Relaxed surfaces of La2GaN3 (C2/c)

Miller indices refer to the conventional cell with roughly a = 5.8 Å, b = 11.0 Å, c = 12.2 Å, beta = 90.5°. A slab's termination, or an adsorbate's site, needn't be the most stable one. Unless it was free, the lattice is the bulk crystal's, which may come from another functional.

A (001) slab (8 Ga, 16 La and 24 N atoms), relaxed in r2SCAN+rVV10:
48
Lattice="5.6778 0 0 0 10.9044 0 0 0 27.59" pbc="T T F"
N 5.464 0.066 8.182
N 1.013 5.467 8.253
Ga 1.458 0.149 8.916
La 4.636 2.065 8.894
Ga 4.996 5.628 8.937
La 1.882 7.486 8.945
N 2.245 1.808 9.322
N 4.368 7.355 9.32
La 1.907 4.154 9.944
La 4.521 9.668 9.902
N 4.543 4.306 10.288
N 1.786 9.715 10.303
N 4.867 1.107 11.178
N 1.943 6.503 11.172
La 1.914 1.099 11.752
La 4.489 6.575 11.756
N 1.497 3.442 12.409
N 4.332 8.944 12.41
La 4.758 3.15 12.548
La 1.759 8.61 12.581
Ga 4.713 10.853 12.746
Ga 1.718 5.386 12.758
N 3.483 1.044 13.818
N 3.304 5.368 13.834
N 0.476 6.496 13.772
N 0.654 10.821 13.756
Ga 4.923 5.401 14.844
Ga 2.24 10.838 14.832
La 2.199 3.158 15.009
La 4.879 8.603 15.042
N 5.304 3.491 15.18
N 2.461 8.894 15.181
La 5.147 1.123 15.834
La 2.044 6.551 15.838
N 2.015 1.051 16.418
N 4.77 6.559 16.412
N 2.172 4.262 17.287
N 5.093 9.758 17.302
La 2.051 9.607 17.646
La 5.115 4.216 17.688
N 5.269 1.903 18.27
N 1.714 7.26 18.268
La 2.076 2.034 18.645
Ga 4.64 0.175 18.653
Ga 2.5 5.602 18.674
La 5.001 7.517 18.696
N 2.945 0.015 19.337
N 4.173 5.519 19.408

A (001) slab (8 Ga, 16 La and 24 N atoms), relaxed in r2SCAN+rVV10 with the first 28 atoms held:
48
Lattice="5.6778 0 0 2.8389 5.4522 0 0 0 38.8619" pbc="T T F"
La 7.471 4.304 12.561
N 4.433 4.356 13.117
N 4.83 1.096 13.795
La 1.793 1.148 14.35
N 7.143 3.518 15.01
La 4.679 3.196 15.264
Ga 7.481 5.435 15.399
N 3.399 1.082 16.443
N 3.399 5.38 16.443
Ga 4.994 5.435 17.487
La 2.119 3.196 17.623
N 5.332 3.518 17.877
La 5.005 1.148 18.537
N 1.968 1.096 19.092
N 2.364 4.356 19.77
La 5.005 4.304 20.325
N 4.677 1.934 20.985
La 2.213 2.256 21.239
Ga 5.016 0.017 21.374
N 0.933 0.072 22.418
N 6.611 4.37 22.418
Ga 2.528 0.017 23.462
La 5.331 2.256 23.598
N 2.867 1.934 23.852
La 2.539 4.304 24.512
N 5.18 4.356 25.067
N 5.576 1.096 25.745
La 2.539 1.148 26.3
N 7.585 4.112 8.021
La 4.158 4.079 8.364
N 3.898 1.936 9.169
Ga 4.308 0.009 9.311
La 1.446 2.307 9.443
N 3.094 5.446 10.392
N 5.906 4.356 10.473
Ga 4.642 5.439 11.492
La 4.569 2.236 11.658
N 2.1 1.937 11.909
N 2.231 3.516 26.953
La 5.441 3.216 27.204
Ga 5.368 0.013 27.37
N 4.104 1.096 28.389
N 1.238 0.007 28.469
La 2.886 3.145 29.419
Ga 5.701 5.443 29.551
N 6.111 3.516 29.693
La 5.852 1.373 30.498
N 2.424 1.341 30.841
